Relaxed structures from a DFT study of interstitial B at the 1/2⟨110⟩ edge dislocation in Al (Fm-3m)

They can include metastable forms and reference structures, such as a clean host or a free molecule. Learned potentials proposed many of the starting structures, and made any amorphous part.

The defect in the dipole's cell (Al744B), relaxed in PBEsol with the first 496 atoms held:
745
Lattice="44.2214 0 0 0.0733 27.8419 2.4589 0 0 9.8355" pbc="T T T"
Al 5.705 1.381 0.748
Al 17.616 1.38 0.744
Al 8.663 1.494 0.717
Al 11.652 1.538 0.703
Al 14.649 1.497 0.713
Al 23.516 1.069 0.798
Al 44.054 1.094 0.795
Al 2.763 1.239 0.775
Al 20.571 1.227 0.774
Al 29.549 7.71 0.784
Al 32.38 7.662 0.786
Al 35.214 7.672 0.785
Al 38.047 7.735 0.78
Al 26.724 7.805 0.781
Al 40.875 7.838 0.775
Al 23.913 7.932 0.781
Al 43.688 7.966 0.775
Al 2.254 8.104 0.787
Al 21.132 8.079 0.795
Al 18.395 8.247 0.841
Al 4.997 8.258 0.827
Al 7.69 8.405 0.917
Al 15.707 8.394 0.939
Al 10.361 8.413 1.019
Al 13.035 8.398 1.031
Al 7.086 3.719 1.524
Al 16.238 3.718 1.517
Al 10.112 3.793 1.476
Al 13.195 3.79 1.47
Al 27.994 3.139 1.628
Al 39.597 3.172 1.621
Al 25.085 3.265 1.61
Al 42.499 3.298 1.605
Al 1.188 3.435 1.587
Al 22.164 3.411 1.589
Al 4.118 3.578 1.564
Al 19.221 3.568 1.561
Al 28.193 10.083 1.593
Al 39.405 10.11 1.591
Al 25.406 10.202 1.598
Al 42.198 10.234 1.595
Al 0.751 10.38 1.605
Al 22.637 10.352 1.61
Al 3.505 10.539 1.625
Al 19.889 10.521 1.634
Al 22.864 17.443 1.628
Al 0.529 17.454 1.637
Al 3.306 17.599 1.646
Al 20.097 17.596 1.641
Al 6.101 17.719 1.649
Al 17.312 17.719 1.646
Al 8.904 17.8 1.65
Al 11.71 17.828 1.65
Al 14.514 17.8 1.649
Al 6.241 10.697 1.658
Al 17.155 10.689 1.668
Al 8.977 10.79 1.696
Al 11.7 10.8 1.716
Al 14.421 10.78 1.704
Al 11.655 6.036 2.095
Al 8.524 6.027 2.199
Al 14.783 6.018 2.173
Al 5.454 5.922 2.335
Al 17.883 5.912 2.322
Al 32.364 5.342 2.441
Al 29.497 5.393 2.436
Al 35.23 5.352 2.439
Al 38.097 5.42 2.431
Al 26.625 5.492 2.425
Al 40.967 5.527 2.42
Al 23.745 5.62 2.411
Al 43.842 5.652 2.407
Al 2.512 5.784 2.388
Al 20.845 5.761 2.386
Al 24.095 12.63 2.425
Al 43.51 12.657 2.426
Al 2.047 12.819 2.445
Al 21.346 12.799 2.448
Al 1.468 26.739 2.443
Al 22.008 26.727 2.445
Al 4.394 26.88 2.424
Al 19.069 26.879 2.423
Al 7.321 27.003 2.404
Al 16.133 27.007 2.401
Al 4.802 12.976 2.467
Al 18.598 12.964 2.473
Al 7.563 13.094 2.491
Al 10.326 13.146 2.512
Al 13.083 13.143 2.515
Al 15.841 13.085 2.497
Al 1.818 19.867 2.466
Al 21.592 19.866 2.459
Al 4.633 19.992 2.464
Al 18.784 19.995 2.46
Al 7.463 20.091 2.46
Al 10.297 20.148 2.455
Al 13.13 20.15 2.454
Al 15.961 20.096 2.456
Al 22.045 1.147 3.245
Al 1.297 1.166 3.244
Al 4.233 1.311 3.221
Al 19.095 1.305 3.219
Al 7.181 1.444 3.191
Al 16.135 1.446 3.186
Al 10.153 1.526 3.166
Al 13.155 1.528 3.164
Al 30.964 7.679 3.245
Al 33.797 7.66 3.245
Al 36.631 7.697 3.241
Al 28.135 7.753 3.241
Al 39.463 7.782 3.236
Al 25.316 7.866 3.239
Al 42.284 7.9 3.233
Al 0.865 8.034 3.237
Al 22.517 8.003 3.244
Al 24.986 0.992 3.268
Al 42.591 1.023 3.263
Al 3.632 8.179 3.261
Al 19.757 8.16 3.271
Al 6.349 8.34 3.325
Al 17.047 8.333 3.343
Al 0.611 15.098 3.266
Al 22.78 15.08 3.26
Al 20.027 15.244 3.281
Al 3.373 15.255 3.282
Al 6.145 15.385 3.292
Al 17.263 15.379 3.293
Al 8.927 15.467 3.3
Al 11.709 15.494 3.305
Al 14.488 15.464 3.302
Al 3.112 22.243 3.283
Al 20.329 22.245 3.282
Al 5.983 22.359 3.272
Al 8.851 22.444 3.263
Al 14.583 22.448 3.261
Al 17.453 22.364 3.269
Al 11.717 22.477 3.258
Al 9.027 8.428 3.433
Al 11.697 8.394 3.499
Al 14.37 8.41 3.452
Al 11.652 3.796 3.923
Al 2.65 3.506 4.036
Al 20.697 3.488 4.035
Al 17.735 3.647 4
Al 5.596 3.651 4.005
Al 8.59 3.769 3.958
Al 14.726 3.768 3.95
Al 38.005 10.061 4.05
Al 26.541 3.199 4.078
Al 41.047 3.233 4.072
Al 23.627 3.337 4.059
Al 43.952 3.366 4.055
Al 29.592 10.04 4.051
Al 26.798 10.138 4.054
Al 40.803 10.168 4.051
Al 24.019 10.274 4.062
Al 43.587 10.305 4.057
Al 21.261 10.434 4.079
Al 2.13 10.458 4.072
Al 4.874 10.62 4.099
Al 18.521 10.609 4.109
Al 15.787 10.747 4.146
Al 7.609 10.757 4.136
Al 1.915 17.529 4.102
Al 21.483 17.522 4.095
Al 4.702 17.663 4.107
Al 18.706 17.662 4.103
Al 7.502 17.765 4.108
Al 10.307 17.821 4.109
Al 13.113 17.821 4.108
Al 15.914 17.766 4.107
Al 1.567 24.467 4.101
Al 21.895 24.46 4.102
Al 4.472 24.598 4.084
Al 18.979 24.6 4.082
Al 7.372 24.71 4.068
Al 16.072 24.715 4.065
Al 10.271 24.779 4.057
Al 13.17 24.782 4.056
Al 10.341 10.801 4.169
Al 13.059 10.794 4.173
Al 10.096 6.039 4.586
Al 13.213 6.032 4.57
Al 6.968 5.985 4.738
Al 16.353 5.978 4.715
Al 19.376 5.836 4.822
Al 3.973 5.853 4.828
Al 11.724 27.094 4.846
Al 33.797 5.339 4.899
Al 28.062 5.438 4.89
Al 30.931 5.361 4.898
Al 36.663 5.38 4.894
Al 39.532 5.47 4.885
Al 25.187 5.554 4.878
Al 42.403 5.588 4.873
Al 1.063 5.718 4.858
Al 22.299 5.689 4.859
Al 25.473 12.552 4.875
Al 42.129 12.58 4.878
Al 0.669 12.738 4.894
Al 22.72 12.714 4.894
Al 3.424 12.899 4.914
Al 19.973 12.884 4.919
Al 6.181 13.042 4.938
Al 17.221 13.032 4.944
Al 3.223 19.931 4.925
Al 20.191 19.933 4.919
Al 6.047 20.046 4.921
Al 17.374 20.05 4.917
Al 8.88 20.126 4.916
Al 14.546 20.129 4.914
Al 11.713 20.156 4.913
Al 23.481 26.648 4.915
Al 44.226 26.667 4.911
Al 2.931 26.811 4.892
Al 20.538 26.804 4.893
Al 5.857 26.946 4.872
Al 17.601 26.947 4.871
Al 8.787 27.05 4.854
Al 14.664 27.054 4.852
Al 8.945 13.128 4.961
Al 14.462 13.121 4.967
Al 11.705 13.151 4.976
Al 8.663 1.494 5.635
Al 11.652 1.538 5.621
Al 14.649 1.497 5.631
Al 23.516 1.069 5.716
Al 44.054 1.094 5.713
Al 2.763 1.239 5.692
Al 20.571 1.227 5.692
Al 5.705 1.381 5.666
Al 17.616 1.38 5.662
Al 29.549 7.71 5.702
Al 32.38 7.662 5.704
Al 35.214 7.672 5.702
Al 38.047 7.735 5.698
Al 26.724 7.805 5.698
Al 40.875 7.838 5.693
Al 23.913 7.932 5.698
Al 43.688 7.966 5.693
Al 2.254 8.104 5.704
Al 21.132 8.079 5.712
Al 4.997 8.258 5.745
Al 1.99 15.178 5.734
Al 21.405 15.164 5.73
Al 4.758 15.325 5.746
Al 18.647 15.317 5.747
Al 1.674 22.179 5.749
Al 21.772 22.178 5.749
Al 4.548 22.304 5.736
Al 18.89 22.308 5.734
Al 7.418 22.407 5.726
Al 16.018 22.412 5.723
Al 10.284 22.468 5.719
Al 13.15 22.47 5.718
Al 18.395 8.247 5.759
Al 7.69 8.405 5.835
Al 7.536 15.433 5.756
Al 15.876 15.428 5.757
Al 10.318 15.488 5.762
Al 13.099 15.486 5.763
Al 10.361 8.413 5.937
Al 13.035 8.397 5.948
Al 15.707 8.394 5.856
Al 7.086 3.719 6.442
Al 16.238 3.718 6.435
Al 10.112 3.792 6.393
Al 13.195 3.789 6.388
Al 27.994 3.139 6.546
Al 39.597 3.172 6.539
Al 25.085 3.265 6.528
Al 42.499 3.298 6.522
Al 1.188 3.435 6.505
Al 22.164 3.411 6.507
Al 4.118 3.578 6.481
Al 19.221 3.568 6.479
Al 28.193 10.083 6.511
Al 39.405 10.11 6.509
Al 25.406 10.202 6.516
Al 42.198 10.234 6.512
Al 0.751 10.38 6.522
Al 22.637 10.352 6.528
Al 3.505 10.539 6.543
Al 22.864 17.443 6.545
Al 20.435 24.532 6.55
Al 5.922 24.658 6.534
Al 17.525 24.662 6.532
Al 8.822 24.752 6.52
Al 11.72 24.79 6.514
Al 14.621 24.756 6.518
Al 19.889 10.521 6.552
Al 6.241 10.697 6.576
Al 17.155 10.689 6.586
Al 8.977 10.79 6.614
Al 11.7 10.8 6.634
Al 14.421 10.78 6.622
Al 0.529 17.454 6.555
Al 3.306 17.599 6.564
Al 20.097 17.596 6.559
Al 6.101 17.719 6.567
Al 17.312 17.719 6.564
Al 8.904 17.8 6.567
Al 11.71 17.828 6.567
Al 14.514 17.8 6.566
Al 3.02 24.534 6.551
Al 11.655 6.036 7.013
Al 8.525 6.027 7.116
Al 14.782 6.018 7.09
Al 17.883 5.912 7.24
Al 38.097 5.42 7.349
Al 26.625 5.492 7.343
Al 40.967 5.527 7.338
Al 23.745 5.62 7.328
Al 43.842 5.652 7.325
Al 2.512 5.784 7.306
Al 20.845 5.761 7.304
Al 5.454 5.922 7.253
Al 24.095 12.63 7.343
Al 43.51 12.657 7.344
Al 4.394 26.88 7.342
Al 19.069 26.879 7.341
Al 7.321 27.003 7.321
Al 16.133 27.007 7.319
Al 10.255 27.081 7.307
Al 13.195 27.084 7.307
Al 32.364 5.342 7.358
Al 29.497 5.393 7.354
Al 35.23 5.352 7.356
Al 2.047 12.819 7.362
Al 21.346 12.799 7.365
Al 4.802 12.976 7.385
Al 18.598 12.964 7.391
Al 7.563 13.094 7.408
Al 10.326 13.146 7.43
Al 13.083 13.143 7.433
Al 15.841 13.085 7.415
Al 1.818 19.867 7.383
Al 21.592 19.866 7.376
Al 4.633 19.992 7.382
Al 18.784 19.995 7.377
Al 7.463 20.091 7.377
Al 10.297 20.148 7.373
Al 13.13 20.15 7.372
Al 15.961 20.096 7.374
Al 1.468 26.739 7.361
Al 22.008 26.727 7.363
Al 4.233 1.311 8.139
Al 19.095 1.305 8.136
Al 7.181 1.444 8.108
Al 16.135 1.446 8.104
Al 10.153 1.526 8.083
Al 13.154 1.528 8.081
Al 24.986 0.992 8.185
Al 42.591 1.023 8.18
Al 22.045 1.147 8.163
Al 1.297 1.166 8.161
Al 30.964 7.68 8.162
Al 33.797 7.66 8.162
Al 36.631 7.697 8.159
Al 28.135 7.753 8.158
Al 39.463 7.782 8.153
Al 25.316 7.866 8.156
Al 42.284 7.9 8.15
Al 0.865 8.034 8.155
Al 22.518 8.003 8.161
Al 3.632 8.179 8.178
Al 19.757 8.159 8.188
Al 6.349 8.34 8.242
Al 0.611 15.098 8.184
Al 22.78 15.08 8.178
Al 20.027 15.244 8.198
Al 3.373 15.255 8.199
Al 6.145 15.385 8.21
Al 17.263 15.379 8.211
Al 8.927 15.467 8.218
Al 11.709 15.494 8.223
Al 14.488 15.464 8.22
Al 3.112 22.243 8.201
Al 20.329 22.245 8.2
Al 5.983 22.359 8.19
Al 8.851 22.444 8.18
Al 14.583 22.448 8.178
Al 17.453 22.364 8.187
Al 11.717 22.477 8.176
Al 17.047 8.334 8.26
Al 9.026 8.428 8.35
Al 11.697 8.394 8.416
Al 14.37 8.41 8.369
Al 11.652 3.796 8.841
Al 17.735 3.647 8.917
Al 5.597 3.651 8.922
Al 8.59 3.769 8.875
Al 14.726 3.768 8.867
Al 26.541 3.199 8.996
Al 41.047 3.233 8.989
Al 23.627 3.337 8.976
Al 43.952 3.366 8.972
Al 2.649 3.506 8.953
Al 20.697 3.488 8.953
Al 29.592 10.04 8.968
Al 26.798 10.138 8.971
Al 38.005 10.061 8.967
Al 40.803 10.168 8.969
Al 24.019 10.274 8.979
Al 43.587 10.305 8.975
Al 21.261 10.434 8.996
Al 2.13 10.458 8.99
Al 4.874 10.62 9.017
Al 18.522 10.609 9.026
Al 1.915 17.529 9.019
Al 21.483 17.522 9.012
Al 4.702 17.663 9.024
Al 18.706 17.662 9.021
Al 7.502 17.765 9.025
Al 10.307 17.821 9.026
Al 13.113 17.821 9.025
Al 15.914 17.766 9.024
Al 1.567 24.467 9.018
Al 21.895 24.46 9.019
Al 4.472 24.598 9.001
Al 18.979 24.6 8.999
Al 7.372 24.71 8.985
Al 16.072 24.715 8.983
Al 10.271 24.779 8.975
Al 13.17 24.782 8.974
Al 15.787 10.747 9.063
Al 7.609 10.757 9.053
Al 10.341 10.801 9.086
Al 13.059 10.794 9.09
Al 10.095 6.039 9.503
Al 13.213 6.032 9.488
Al 16.352 5.978 9.631
Al 19.376 5.836 9.739
Al 3.973 5.853 9.745
Al 6.968 5.985 9.654
Al 33.797 5.339 9.816
Al 28.062 5.438 9.807
Al 30.931 5.361 9.815
Al 36.663 5.38 9.811
Al 39.532 5.47 9.802
Al 25.187 5.554 9.795
Al 42.403 5.588 9.79
Al 1.063 5.718 9.775
Al 22.299 5.689 9.777
Al 25.473 12.552 9.792
Al 42.129 12.58 9.795
Al 0.669 12.738 9.811
Al 22.72 12.714 9.812
Al 3.424 12.899 9.832
Al 19.973 12.884 9.837
Al 3.223 19.932 9.842
Al 20.191 19.933 9.836
Al 6.047 20.046 9.838
Al 17.374 20.05 9.834
Al 8.88 20.126 9.833
Al 14.546 20.129 9.831
Al 11.713 20.156 9.83
Al 23.481 26.648 9.833
Al 44.226 26.667 9.828
Al 2.931 26.811 9.81
Al 20.538 26.804 9.81
Al 5.857 26.946 9.79
Al 17.601 26.948 9.788
Al 8.787 27.05 9.771
Al 11.724 27.094 9.764
Al 14.664 27.054 9.77
Al 6.181 13.042 9.855
Al 17.221 13.032 9.861
Al 8.945 13.128 9.878
Al 14.462 13.122 9.884
Al 11.705 13.151 9.893
Al 21.405 15.164 10.648
Al 7.418 22.407 10.643
Al 16.018 22.412 10.64
Al 10.284 22.468 10.636
Al 13.15 22.47 10.635
Al 1.99 15.178 10.651
Al 4.758 15.325 10.664
Al 18.647 15.317 10.664
Al 7.536 15.433 10.673
Al 15.876 15.428 10.674
Al 10.318 15.488 10.68
Al 13.099 15.486 10.681
Al 1.674 22.179 10.666
Al 21.772 22.178 10.667
Al 4.548 22.304 10.654
Al 18.89 22.308 10.651
Al 17.525 24.662 11.449
Al 8.822 24.751 11.437
Al 11.72 24.79 11.431
Al 14.621 24.756 11.435
Al 3.02 24.534 11.468
Al 20.435 24.532 11.468
Al 5.922 24.658 11.452
Al 10.255 27.081 12.225
Al 13.195 27.084 12.224
Al 32.329 0.727 0.849
Al 35.265 0.737 0.847
Al 29.391 0.8 0.838
Al 38.198 0.827 0.831
Al 26.453 0.922 0.821
Al 41.127 0.954 0.814
Al 31.08 17.011 1.543
Al 33.8 16.985 1.541
Al 33.798 3.025 1.641
Al 30.9 3.052 1.639
Al 36.695 3.071 1.635
Al 30.993 10.006 1.593
Al 33.796 9.985 1.592
Al 36.602 10.021 1.591
Al 36.526 17.012 1.558
Al 28.343 17.11 1.571
Al 39.263 17.134 1.588
Al 25.612 17.276 1.605
Al 41.997 17.3 1.618
Al 32.462 19.412 2.223
Al 35.135 19.396 2.239
Al 29.792 19.405 2.317
Al 32.405 12.318 2.397
Al 35.187 12.323 2.399
Al 29.625 12.372 2.4
Al 37.97 12.388 2.402
Al 26.854 12.482 2.409
Al 40.746 12.508 2.412
Al 37.807 19.418 2.354
Al 27.109 19.554 2.402
Al 40.5 19.582 2.426
Al 24.372 19.716 2.445
Al 43.251 19.73 2.457
Al 30.874 26.316 2.52
Al 33.874 26.276 2.529
Al 36.86 26.335 2.511
Al 27.902 26.425 2.5
Al 39.82 26.454 2.489
Al 24.95 26.572 2.469
Al 42.761 26.597 2.463
Al 33.797 14.644 3.189
Al 31.037 14.67 3.195
Al 36.561 14.678 3.204
Al 28.279 14.768 3.213
Al 39.322 14.787 3.223
Al 25.528 14.914 3.237
Al 42.077 14.939 3.246
Al 33.797 0.715 3.309
Al 30.863 0.753 3.303
Al 36.73 0.774 3.299
Al 27.923 0.857 3.288
Al 39.662 0.887 3.282
Al 26.126 21.963 3.335
Al 41.564 21.983 3.32
Al 0.238 22.115 3.297
Al 23.213 22.107 3.299
Al 29.126 21.826 3.428
Al 38.603 21.845 3.383
Al 32.311 21.78 3.598
Al 35.452 21.779 3.556
Al 32.436 16.989 3.985
Al 35.165 16.987 3.992
Al 29.71 17.054 4.012
Al 37.896 17.068 4.028
Al 26.981 17.194 4.049
Al 32.351 3.028 4.101
Al 35.245 3.039 4.099
Al 29.45 3.091 4.093
Al 38.144 3.118 4.087
Al 32.394 9.984 4.051
Al 35.2 9.992 4.05
Al 40.625 17.222 4.064
Al 24.241 17.361 4.076
Al 43.372 17.378 4.087
Al 39.938 24.189 4.146
Al 24.818 24.31 4.125
Al 42.878 24.33 4.119
Al 30.781 24.047 4.19
Al 33.88 24.025 4.21
Al 36.95 24.063 4.178
Al 27.773 24.162 4.16
Al 33.799 19.375 4.64
Al 31.14 19.392 4.727
Al 36.456 19.385 4.757
Al 28.466 19.47 4.83
Al 31.014 12.335 4.856
Al 33.796 12.304 4.853
Al 36.579 12.345 4.858
Al 28.236 12.418 4.863
Al 39.363 12.439 4.865
Al 39.134 19.502 4.861
Al 25.75 19.637 4.886
Al 41.866 19.658 4.904
Al 0.418 19.799 4.922
Al 22.989 19.792 4.914
Al 26.426 26.498 4.942
Al 41.291 26.526 4.933
Al 32.372 26.276 4.988
Al 35.37 26.289 4.986
Al 29.388 26.365 4.968
Al 38.341 26.39 4.958
Al 32.416 14.64 5.645
Al 35.18 14.643 5.65
Al 38.198 0.828 5.749
Al 26.451 0.925 5.737
Al 41.129 0.956 5.731
Al 29.653 14.705 5.662
Al 37.949 14.715 5.671
Al 26.902 14.837 5.683
Al 40.701 14.86 5.694
Al 24.154 14.996 5.708
Al 43.454 15.018 5.716
Al 32.33 0.72 5.767
Al 35.264 0.731 5.764
Al 29.39 0.802 5.755
Al 27.614 21.894 5.831
Al 40.095 21.917 5.803
Al 24.667 22.036 5.773
Al 43.013 22.049 5.766
Al 30.644 21.81 5.93
Al 37.094 21.812 5.888
Al 33.884 21.809 6.007
Al 31.059 16.984 6.449
Al 33.798 16.962 6.432
Al 30.993 10.006 6.51
Al 33.797 9.979 6.51
Al 36.602 10.02 6.509
Al 36.549 16.976 6.459
Al 28.34 17.115 6.491
Al 39.265 17.139 6.507
Al 25.609 17.276 6.523
Al 42 17.299 6.537
Al 33.798 3.025 6.559
Al 30.901 3.053 6.556
Al 36.695 3.073 6.552
Al 29.253 24.108 6.639
Al 38.464 24.128 6.624
Al 26.291 24.236 6.598
Al 41.415 24.261 6.589
Al 0.113 24.398 6.568
Al 23.354 24.386 6.571
Al 32.296 24.012 6.668
Al 35.446 24.017 6.664
Al 35.159 19.248 7.144
Al 32.451 19.295 7.125
Al 29.812 19.423 7.24
Al 32.406 12.317 7.316
Al 35.186 12.322 7.317
Al 29.626 12.373 7.318
Al 37.97 12.387 7.321
Al 26.853 12.482 7.327
Al 40.748 12.507 7.33
Al 37.788 19.443 7.278
Al 27.112 19.553 7.315
Al 40.497 19.583 7.339
Al 24.375 19.715 7.362
Al 43.249 19.729 7.374
Al 30.872 26.312 7.443
Al 33.871 26.261 7.443
Al 36.861 26.329 7.435
Al 27.898 26.432 7.416
Al 39.824 26.46 7.405
Al 24.948 26.574 7.386
Al 42.763 26.598 7.38
B 33.841 20.747 7.91
Al 31.04 14.671 8.117
Al 33.797 14.662 8.111
Al 36.558 14.675 8.126
Al 28.278 14.763 8.129
Al 39.324 14.782 8.138
Al 33.798 0.716 8.225
Al 30.863 0.754 8.22
Al 36.73 0.775 8.215
Al 27.918 0.861 8.209
Al 39.665 0.89 8.201
Al 25.526 14.912 8.154
Al 42.079 14.936 8.164
Al 41.565 21.983 8.239
Al 0.239 22.114 8.214
Al 23.211 22.106 8.217
Al 29.1 21.84 8.35
Al 38.635 21.858 8.308
Al 26.126 21.964 8.253
Al 35.671 21.773 8.417
Al 32.059 21.805 8.46
Al 29.706 17.039 8.929
Al 32.444 17.01 8.909
Al 35.16 17.003 8.921
Al 37.902 17.052 8.945
Al 32.352 3.03 9.018
Al 35.245 3.041 9.015
Al 29.449 3.091 9.01
Al 38.145 3.118 9.004
Al 32.394 9.984 8.968
Al 35.2 9.991 8.968
Al 26.979 17.192 8.964
Al 40.627 17.218 8.98
Al 24.24 17.361 8.994
Al 43.371 17.379 9.006
Al 24.818 24.31 9.042
Al 42.878 24.33 9.036
Al 33.876 23.967 9.129
Al 30.743 24.075 9.142
Al 36.977 24.075 9.121
Al 27.764 24.17 9.081
Al 39.946 24.197 9.069
Al 33.803 19.383 9.636
Al 31.107 19.346 9.664
Al 36.496 19.331 9.699
Al 28.45 19.47 9.738
Al 31.014 12.335 9.776
Al 33.796 12.308 9.773
Al 36.579 12.345 9.779
Al 28.238 12.421 9.781
Al 39.36 12.443 9.784
Al 39.155 19.498 9.771
Al 25.746 19.638 9.805
Al 41.872 19.659 9.822
Al 0.42 19.8 9.841
Al 22.988 19.792 9.832
Al 32.379 26.267 9.905
Al 35.363 26.277 9.899
Al 29.372 26.377 9.894
Al 38.351 26.398 9.88
Al 26.423 26.5 9.86
Al 41.294 26.529 9.851
Al 32.419 14.65 10.568
Al 29.66 14.713 10.579
Al 35.177 14.651 10.573
Al 37.94 14.726 10.59
Al 26.903 14.835 10.6
Al 40.701 14.859 10.61
Al 24.155 14.996 10.625
Al 43.454 15.018 10.633
Al 40.089 21.918 10.728
Al 24.667 22.036 10.691
Al 43.012 22.05 10.683
Al 27.619 21.894 10.756
Al 30.735 21.779 10.917
Al 37.022 21.784 10.856
Al 33.869 21.792 10.995
Al 38.453 24.112 11.543
Al 26.29 24.236 11.518
Al 41.413 24.261 11.509
Al 0.113 24.399 11.485
Al 23.354 24.386 11.488
Al 32.315 24.026 11.601
Al 35.432 24.028 11.587
Al 29.267 24.086 11.561
